Relaxed structures from a DFT study of interstitial H in amorphous In-Zn oxide (In:Zn = 1:3)

They can include metastable forms and reference structures, such as a clean host or a free molecule. Learned potentials proposed many of the starting structures, and made any amorphous part.

A periodic cell (HIn18O81Zn54, charge -1), relaxed in r2SCAN:
154
Lattice="12.3602 0 0 0 12.3602 0 0 0 12.3602" pbc="T T T"
O 11.087 9.984 0.07
O 4.975 6.945 0.391
O 1.025 8.04 0.436
Zn 3.55 1.513 0.498
Zn 0.642 9.979 0.51
O 2.603 5.072 0.628
O 4.487 3.052 0.908
O 11.518 3.281 0.945
In 1.226 3.599 0.865
O 6.961 4.415 0.87
O 1.586 1.436 1.035
Zn 8.897 3.988 1.012
O 3.89 11.98 1.034
O 6.524 0.892 1.099
Zn 11.483 7.057 1.073
Zn 4.033 8.531 1.34
Zn 1.929 6.601 1.427
Zn 8.415 0.303 1.491
O 9.766 5.63 1.515
O 8.811 8.579 1.465
O 10.337 12.204 1.468
Zn 6.247 2.74 1.681
Zn 10.902 1.662 1.845
Zn 5.898 5.831 1.774
O 8.959 2.245 1.902
Zn 10.337 9.959 1.892
Zn 2.186 12.06 1.989
O 0.242 5.699 2.102
O 1.093 10.54 2.319
In 5.485 11.942 2.424
Zn 11.071 4.545 2.478
In 7.117 9.164 2.472
O 5.1 9.741 2.532
Zn 3.731 3.545 2.627
Zn 8.912 6.853 2.629
O 11.437 8.326 2.558
O 7.523 11.276 2.608
O 2.845 7.733 2.725
O 1.807 3.629 2.93
O 6.965 7.054 2.907
Zn 1.037 8.649 2.892
O 4.739 5.097 3.282
H 3.973 2.061 3.412
O 11.825 1.69 3.602
Zn 1.396 1.948 3.733
O 6.547 2.4 3.707
O 2.268 0.236 3.839
Zn 1.203 5.261 3.804
O 10.111 10.529 3.807
In 8.556 2.564 3.949
O 10.031 3.947 4.043
Zn 11.016 12.286 4.078
Zn 3.908 6.626 4.168
Zn 1.43 10.893 4.441
O 9.436 7.071 4.548
Zn 8.316 11.179 4.474
O 5.215 12.073 4.53
O 9.282 0.739 4.623
Zn 5.644 3.944 4.633
In 10.821 8.692 4.576
O 7.209 9.333 4.612
O 0.519 9.028 4.814
In 5.114 9.844 4.898
Zn 3.621 1.045 4.993
Zn 11.575 2.988 5.088
O 12.155 4.852 5.095
O 2.225 6.206 5.149
In 7.201 7.223 5.128
O 7.1 5.093 5.185
Zn 10.312 5.489 5.229
O 3.001 9.845 5.171
O 5.081 7.659 5.391
O 0.037 11.916 5.474
Zn 2.049 8.091 5.566
O 1.782 2.572 5.734
In 6.362 1.089 5.808
O 4.755 2.614 5.842
O 7.572 11.677 6.248
Zn 9.501 1.175 6.547
O 7.918 2.442 6.491
O 10.192 9.263 6.538
Zn 0.665 5.613 6.598
O 2.944 0.167 6.739
Zn 11.589 10.64 6.701
In 0.911 0.99 6.758
O 11.322 2.21 6.879
In 3.203 3.62 6.961
In 7.914 4.726 7.005
O 9.949 5.03 7.119
O 12.027 7.151 7.116
O 5.056 9.914 7.1
O 7.949 7.019 7.203
In 2.997 10.424 7.237
Zn 8.894 10.52 7.28
O 4.26 5.411 7.409
Zn 10.091 7.357 7.359
Zn 4.799 7.887 7.363
O 10.237 11.955 7.429
O 2.711 8.096 7.533
O 0.882 10.279 7.639
Zn 6.351 11.136 7.847
O 5.906 0.699 7.951
O 1.592 4.735 8.01
Zn 0.729 8.333 8.088
Zn 10.666 3.566 8.198
Zn 3.985 0.608 8.391
Zn 2.827 6.306 8.414
Zn 7.232 2.141 8.529
O 3.444 2.489 8.727
O 7.722 10.03 8.742
O 7.025 4.17 8.752
O 0.688 0.766 8.89
Zn 5.451 5.383 8.88
O 9.351 2.004 8.962
In 10.899 0.564 9.13
O 5.55 7.397 9.175
In 7.669 7.866 9.177
O 3.11 11.248 9.23
O 9.847 7.811 9.25
In 0.983 11.003 9.624
O 11.306 4.569 9.801
Zn 1.965 1.963 9.921
Zn 0.979 4.823 9.902
O 0.723 8.829 9.981
O 11.195 10.99 9.959
Zn 4.669 2.667 10.339
Zn 10.067 5.978 10.267
O 2.407 6.232 10.317
O 6.659 2.181 10.538
O 5.074 4.555 10.619
In 11.055 8.921 10.595
Zn 7.497 10.61 10.646
O 8.129 6.188 10.7
O 5.716 11.37 10.797
O 3.531 1.142 10.943
Zn 8.755 1.685 10.865
In 7.183 4.336 11.043
O 1.02 3.216 11.057
Zn 2.076 7.974 11.144
O 11.216 1.185 11.189
Zn 5.374 8.123 11.159
O 7.27 8.742 11.189
Zn 11.157 3.248 11.319
In 3.712 11.224 11.306
O 8.494 12.183 11.403
O 9.123 3.455 11.49
Zn 6.354 0.576 11.593
Zn 3.877 5.537 11.719
O 10.582 7.213 11.741
O 3.694 9.1 11.733
O 1.459 11.378 11.665
Zn 10.393 11.731 11.881
Zn 0.54 0.744 11.986
Zn 8.612 7.585 12.136

A periodic cell (HIn18O81Zn54, charge -1), relaxed in HSE06:
154
Lattice="12.3602 0 0 0 12.3602 0 0 0 12.3602" pbc="T T T"
O 11.077 10.004 0.055
O 4.967 6.935 0.392
O 1.022 8.049 0.441
Zn 3.565 1.499 0.494
Zn 0.631 9.987 0.507
O 2.526 5.078 0.558
O 4.458 3.061 0.919
O 11.54 3.287 0.944
In 1.244 3.556 0.85
O 6.951 4.41 0.857
O 1.591 1.423 1.026
Zn 8.884 3.998 1.001
O 3.9 11.97 1.038
O 6.513 0.892 1.112
Zn 11.48 7.086 1.078
Zn 4.026 8.525 1.342
Zn 1.903 6.584 1.43
Zn 8.403 0.316 1.515
O 9.753 5.636 1.517
O 8.784 8.593 1.468
O 10.317 12.212 1.462
Zn 6.225 2.743 1.68
Zn 5.902 5.831 1.783
Zn 10.899 1.67 1.85
O 8.964 2.256 1.901
Zn 10.316 9.983 1.886
Zn 2.197 12.06 1.993
O 0.221 5.758 2.159
O 1.105 10.54 2.312
In 5.483 11.933 2.426
Zn 11.076 4.561 2.459
O 11.411 8.369 2.549
In 7.11 9.161 2.495
O 5.104 9.736 2.538
Zn 8.923 6.872 2.639
O 7.509 11.272 2.612
Zn 3.726 3.534 2.655
O 2.836 7.716 2.716
O 1.798 3.634 2.913
O 6.972 7.055 2.92
Zn 1.026 8.652 2.881
O 4.742 5.086 3.294
H 4.001 2.028 3.394
O 11.826 1.693 3.603
Zn 1.398 1.954 3.736
O 6.57 2.417 3.715
O 2.267 0.241 3.839
Zn 1.191 5.253 3.824
O 10.102 10.548 3.817
In 8.568 2.568 3.934
O 10.026 3.953 4.032
Zn 11.013 12.3 4.109
Zn 3.905 6.618 4.173
Zn 1.432 10.893 4.436
Zn 8.309 11.187 4.47
O 5.228 12.068 4.528
O 9.284 0.769 4.637
Zn 5.664 3.946 4.65
O 9.452 7.087 4.557
In 10.815 8.716 4.563
O 7.192 9.329 4.62
O 0.509 9.021 4.802
In 5.101 9.836 4.893
Zn 3.622 1.029 5.003
Zn 11.552 2.985 5.087
O 12.149 4.837 5.111
In 7.202 7.228 5.135
O 7.102 5.112 5.216
Zn 10.309 5.485 5.23
O 2.223 6.211 5.152
O 2.998 9.843 5.176
O 5.086 7.66 5.392
O 0.048 11.918 5.484
Zn 2.035 8.093 5.57
O 1.807 2.556 5.741
In 6.366 1.094 5.805
O 4.761 2.603 5.842
O 7.586 11.689 6.242
O 7.897 2.439 6.519
O 10.205 9.272 6.526
Zn 9.493 1.183 6.569
Zn 0.662 5.605 6.607
O 2.931 0.153 6.745
Zn 11.601 10.644 6.712
In 0.912 0.992 6.754
O 11.336 2.205 6.878
In 3.213 3.598 6.968
In 7.918 4.743 7.021
O 9.941 5.016 7.115
O 12.035 7.143 7.146
O 5.04 9.923 7.084
O 7.957 7.029 7.207
In 2.99 10.423 7.233
Zn 8.909 10.526 7.288
O 4.261 5.374 7.417
Zn 10.103 7.39 7.367
Zn 4.795 7.905 7.364
O 10.247 11.958 7.436
O 2.715 8.087 7.533
O 0.893 10.267 7.645
Zn 6.36 11.127 7.807
O 5.904 0.686 7.936
O 1.597 4.712 8.008
Zn 0.747 8.326 8.106
Zn 10.668 3.565 8.201
Zn 3.99 0.589 8.384
Zn 2.83 6.283 8.4
Zn 7.216 2.15 8.514
O 3.461 2.473 8.721
O 7.714 10.022 8.725
O 7.032 4.179 8.753
O 0.693 0.753 8.876
Zn 5.455 5.387 8.886
O 9.385 1.994 8.953
In 10.919 0.555 9.13
O 5.561 7.396 9.164
In 7.673 7.863 9.176
O 3.109 11.232 9.231
O 9.845 7.832 9.261
In 0.991 10.995 9.619
O 11.31 4.573 9.813
Zn 1.981 1.954 9.901
Zn 0.988 4.814 9.907
O 11.213 10.986 9.941
O 0.717 8.835 9.992
Zn 4.681 2.661 10.332
Zn 10.073 5.991 10.277
O 2.408 6.238 10.3
O 6.668 2.177 10.527
O 5.085 4.548 10.623
In 11.06 8.933 10.596
Zn 7.475 10.606 10.622
O 8.13 6.183 10.693
Zn 8.757 1.693 10.833
O 5.708 11.366 10.827
O 3.542 1.136 10.941
O 1.022 3.184 11.045
In 7.187 4.337 11.037
Zn 2.072 7.968 11.147
O 11.22 1.173 11.184
Zn 5.374 8.119 11.161
O 7.27 8.735 11.17
Zn 11.159 3.241 11.319
In 3.713 11.218 11.304
O 8.482 12.188 11.373
O 9.119 3.456 11.485
Zn 6.379 0.571 11.598
O 1.466 11.373 11.649
Zn 3.877 5.521 11.725
O 10.577 7.238 11.742
O 3.697 9.101 11.734
Zn 10.369 11.745 11.876
Zn 0.553 0.736 11.968
Zn 8.613 7.598 12.13

A periodic cell (HIn18O81Zn54, charge -1), relaxed in r2SCAN:
154
Lattice="12.3602 0 0 0 12.3602 0 0 0 12.3602" pbc="T T T"
O 11.102 9.981 0.085
O 3.297 3.646 0.404
H 4.537 6.737 0.448
Zn 3.549 1.593 0.539
O 1.026 8.054 0.461
Zn 0.666 9.995 0.483
O 5.375 7.233 0.617
In 1.232 3.566 0.845
O 6.66 0.859 0.949
O 6.849 4.286 0.939
O 3.906 11.85 0.948
O 11.511 3.275 0.957
Zn 11.619 7.016 0.989
O 1.523 1.371 1.071
Zn 8.879 4.004 1.062
Zn 2.225 6.557 1.113
O 8.788 8.674 1.449
Zn 4.001 8.813 1.413
O 10.324 12.218 1.465
Zn 8.437 0.301 1.564
O 9.788 5.623 1.568
Zn 6.374 2.594 1.828
O 0.501 5.583 1.811
Zn 10.901 1.67 1.866
Zn 6.161 5.834 1.931
Zn 10.373 9.922 1.901
Zn 2.228 12.02 1.918
O 8.935 2.271 1.973
O 4.538 1.909 2.215
O 1.144 10.491 2.315
Zn 3.816 3.728 2.352
In 5.414 12.171 2.428
Zn 11.16 4.578 2.461
In 7.116 9.257 2.51
Zn 9.102 7.009 2.641
O 2.891 7.682 2.623
O 11.4 8.186 2.56
O 5.108 9.854 2.628
O 7.46 11.384 2.7
Zn 1.047 8.55 2.801
O 1.957 3.617 2.916
O 7.118 7.125 2.973
O 4.82 5.103 3.247
O 11.873 1.69 3.589
Zn 1.453 1.923 3.652
Zn 1.34 5.304 3.662
O 2.379 0.249 3.77
O 10.155 10.516 3.791
O 6.662 2.363 3.88
In 8.669 2.573 4.045
O 10.119 3.955 4.036
Zn 3.98 6.678 4.114
Zn 11.066 12.287 4.084
Zn 1.468 10.882 4.375
Zn 8.348 11.217 4.498
Zn 5.655 3.94 4.647
O 9.484 7.109 4.603
In 10.891 8.7 4.609
O 5.208 12.116 4.585
O 9.35 0.72 4.666
O 0.587 8.987 4.724
O 7.249 9.387 4.655
O 12.217 4.964 4.892
In 5.15 9.911 4.912
Zn 3.602 0.907 5.092
Zn 11.757 3.049 5.076
O 2.296 6.228 5.073
In 7.253 7.267 5.147
O 7.073 5.124 5.21
Zn 10.341 5.491 5.205
O 3.027 9.88 5.173
O 5.114 7.695 5.383
Zn 2.114 8.111 5.533
O 0.091 11.882 5.452
O 1.645 2.568 5.689
O 4.61 2.588 5.692
In 6.379 1.132 5.792
O 7.593 11.737 6.28
Zn 0.702 5.686 6.44
O 7.928 2.482 6.542
Zn 9.517 1.194 6.587
O 10.223 9.282 6.55
Zn 11.61 10.657 6.718
O 2.872 0.176 6.794
In 0.839 0.991 6.785
O 11.313 2.246 6.832
In 3.127 3.584 6.906
In 7.913 4.765 7.023
O 9.961 5.046 7.082
O 12.044 7.176 7.061
O 5.052 9.956 7.114
O 7.968 7.033 7.211
In 2.987 10.428 7.24
Zn 8.907 10.54 7.245
O 4.233 5.34 7.413
Zn 10.111 7.355 7.354
Zn 4.806 7.928 7.357
O 10.276 11.968 7.443
O 2.726 8.074 7.51
O 0.889 10.247 7.646
O 5.867 0.764 7.921
O 1.506 4.716 7.878
Zn 6.346 11.192 7.863
Zn 0.749 8.303 8.1
Zn 10.616 3.55 8.166
Zn 2.78 6.249 8.343
Zn 3.963 0.618 8.418
Zn 7.219 2.188 8.528
O 3.374 2.495 8.715
O 7.723 10.02 8.673
O 7.002 4.234 8.775
O 0.645 0.763 8.92
Zn 5.397 5.416 8.911
O 9.349 2.02 8.962
In 10.848 0.53 9.197
O 5.547 7.431 9.169
In 7.677 7.881 9.161
O 3.094 11.26 9.233
O 9.851 7.782 9.255
In 0.973 10.995 9.621
Zn 0.808 4.795 9.744
O 11.192 4.55 9.782
Zn 1.932 1.97 9.974
O 0.749 8.801 9.994
O 11.199 10.944 9.958
O 2.23 6.141 10.22
Zn 4.62 2.729 10.29
Zn 9.999 5.97 10.298
O 6.612 2.225 10.51
In 11.071 8.898 10.6
Zn 7.538 10.64 10.553
O 5.717 11.373 10.618
O 4.998 4.623 10.67
O 8.077 6.207 10.774
Zn 8.728 1.726 10.872
O 3.56 1.188 10.984
O 0.926 3.26 11.019
In 7.121 4.352 11.069
Zn 2.089 7.904 11.144
Zn 5.406 8.246 11.104
O 7.305 8.797 11.143
O 11.182 1.175 11.223
O 8.555 12.185 11.201
Zn 11.129 3.243 11.331
In 3.73 11.241 11.276
Zn 6.35 0.549 11.482
O 9.071 3.479 11.536
O 1.456 11.375 11.646
Zn 3.427 5.277 11.665
O 3.718 9.078 11.746
O 10.563 7.209 11.754
Zn 10.35 11.705 11.897
Zn 0.488 0.699 12.023
Zn 8.597 7.641 12.148

A periodic cell (HIn18O81Zn54, charge -1), relaxed in HSE06:
154
Lattice="12.3602 0 0 0 12.3602 0 0 0 12.3602" pbc="T T T"
O 11.086 9.996 0.069
O 3.277 3.634 0.398
Zn 3.539 1.591 0.546
H 4.55 6.766 0.46
O 1.023 8.068 0.472
Zn 0.649 10.006 0.481
O 5.387 7.25 0.627
In 1.229 3.558 0.845
O 6.847 4.288 0.932
O 6.655 0.853 0.96
O 11.517 3.271 0.95
Zn 8.869 4.007 1.048
Zn 11.628 7.031 0.984
O 3.904 11.846 0.96
O 1.513 1.37 1.071
Zn 2.229 6.563 1.125
Zn 4.001 8.816 1.418
O 8.759 8.679 1.452
O 10.311 12.226 1.453
Zn 8.429 0.301 1.578
O 9.776 5.626 1.568
Zn 6.382 2.591 1.832
O 0.493 5.583 1.814
Zn 10.893 1.674 1.87
Zn 6.155 5.837 1.937
Zn 10.351 9.924 1.89
Zn 2.225 12.029 1.927
O 8.929 2.278 1.975
O 4.548 1.912 2.215
Zn 3.805 3.725 2.343
O 1.133 10.503 2.313
Zn 11.152 4.584 2.442
In 5.411 12.171 2.427
In 7.108 9.252 2.531
Zn 9.104 7.017 2.645
O 2.887 7.697 2.632
O 11.379 8.201 2.553
O 5.113 9.854 2.636
O 7.447 11.376 2.701
Zn 1.037 8.565 2.793
O 1.947 3.614 2.909
O 7.122 7.123 2.988
O 4.817 5.092 3.25
O 11.869 1.692 3.592
Zn 1.448 1.927 3.666
Zn 1.326 5.29 3.67
O 2.381 0.256 3.776
O 10.148 10.526 3.789
O 6.68 2.373 3.892
In 8.678 2.567 4.036
O 10.106 3.958 4.027
Zn 3.973 6.672 4.115
Zn 11.065 12.291 4.108
Zn 1.471 10.885 4.374
Zn 8.34 11.223 4.489
O 9.496 7.12 4.609
In 10.881 8.718 4.591
O 5.217 12.116 4.581
O 9.355 0.738 4.675
Zn 5.665 3.943 4.657
O 0.568 8.987 4.719
O 7.229 9.382 4.662
O 12.209 4.945 4.902
In 5.133 9.905 4.902
Zn 3.605 0.898 5.105
Zn 11.724 3.042 5.074
O 2.283 6.238 5.065
O 7.063 5.142 5.239
Zn 10.336 5.488 5.204
In 7.251 7.271 5.153
O 3.021 9.881 5.182
O 5.115 7.696 5.38
Zn 2.095 8.116 5.535
O 0.101 11.886 5.463
O 1.683 2.548 5.703
O 4.623 2.581 5.702
In 6.381 1.136 5.786
O 7.612 11.749 6.269
Zn 0.701 5.674 6.442
O 10.238 9.288 6.535
Zn 9.511 1.194 6.603
O 7.915 2.477 6.554
Zn 11.628 10.655 6.726
O 2.868 0.162 6.802
In 0.847 0.993 6.782
O 11.328 2.238 6.831
In 3.143 3.563 6.923
In 7.914 4.777 7.03
O 9.949 5.029 7.074
O 12.055 7.159 7.096
O 5.037 9.962 7.095
O 7.976 7.04 7.211
In 2.984 10.428 7.242
Zn 8.926 10.545 7.254
O 4.233 5.309 7.428
Zn 10.124 7.384 7.358
Zn 4.8 7.941 7.353
O 10.289 11.966 7.447
O 2.728 8.063 7.509
O 0.902 10.238 7.657
Zn 6.359 11.181 7.808
O 5.867 0.748 7.904
O 1.514 4.692 7.871
Zn 0.766 8.297 8.119
Zn 10.616 3.549 8.164
Zn 2.779 6.229 8.335
Zn 3.969 0.601 8.418
Zn 7.2 2.194 8.511
O 3.392 2.479 8.719
O 7.717 10.015 8.654
O 7.01 4.238 8.77
O 0.656 0.753 8.908
O 9.382 2.003 8.946
Zn 5.409 5.421 8.916
In 10.875 0.522 9.19
O 5.559 7.433 9.156
In 7.682 7.881 9.154
O 3.096 11.246 9.241
O 9.85 7.802 9.261
In 0.983 10.988 9.622
Zn 0.812 4.787 9.742
O 11.193 4.554 9.785
O 11.215 10.941 9.943
Zn 1.946 1.968 9.966
O 0.743 8.806 10.009
O 2.221 6.141 10.209
Zn 4.63 2.723 10.298
Zn 10.005 5.983 10.3
O 6.624 2.221 10.498
Zn 7.517 10.639 10.528
In 11.075 8.908 10.6
O 5.013 4.616 10.672
O 5.707 11.366 10.659
Zn 8.733 1.729 10.834
O 8.077 6.199 10.763
O 3.567 1.183 10.989
O 0.925 3.243 11.016
In 7.128 4.35 11.064
Zn 5.411 8.254 11.104
O 7.312 8.791 11.118
O 11.184 1.164 11.21
Zn 2.089 7.897 11.153
O 8.538 12.187 11.186
Zn 11.132 3.236 11.324
In 3.729 11.244 11.287
Zn 6.372 0.548 11.487
O 9.066 3.475 11.528
O 1.456 11.377 11.638
Zn 3.437 5.278 11.668
O 3.724 9.086 11.748
O 10.559 7.23 11.751
Zn 10.327 11.718 11.888
Zn 0.49 0.697 12.017
Zn 8.596 7.649 12.138
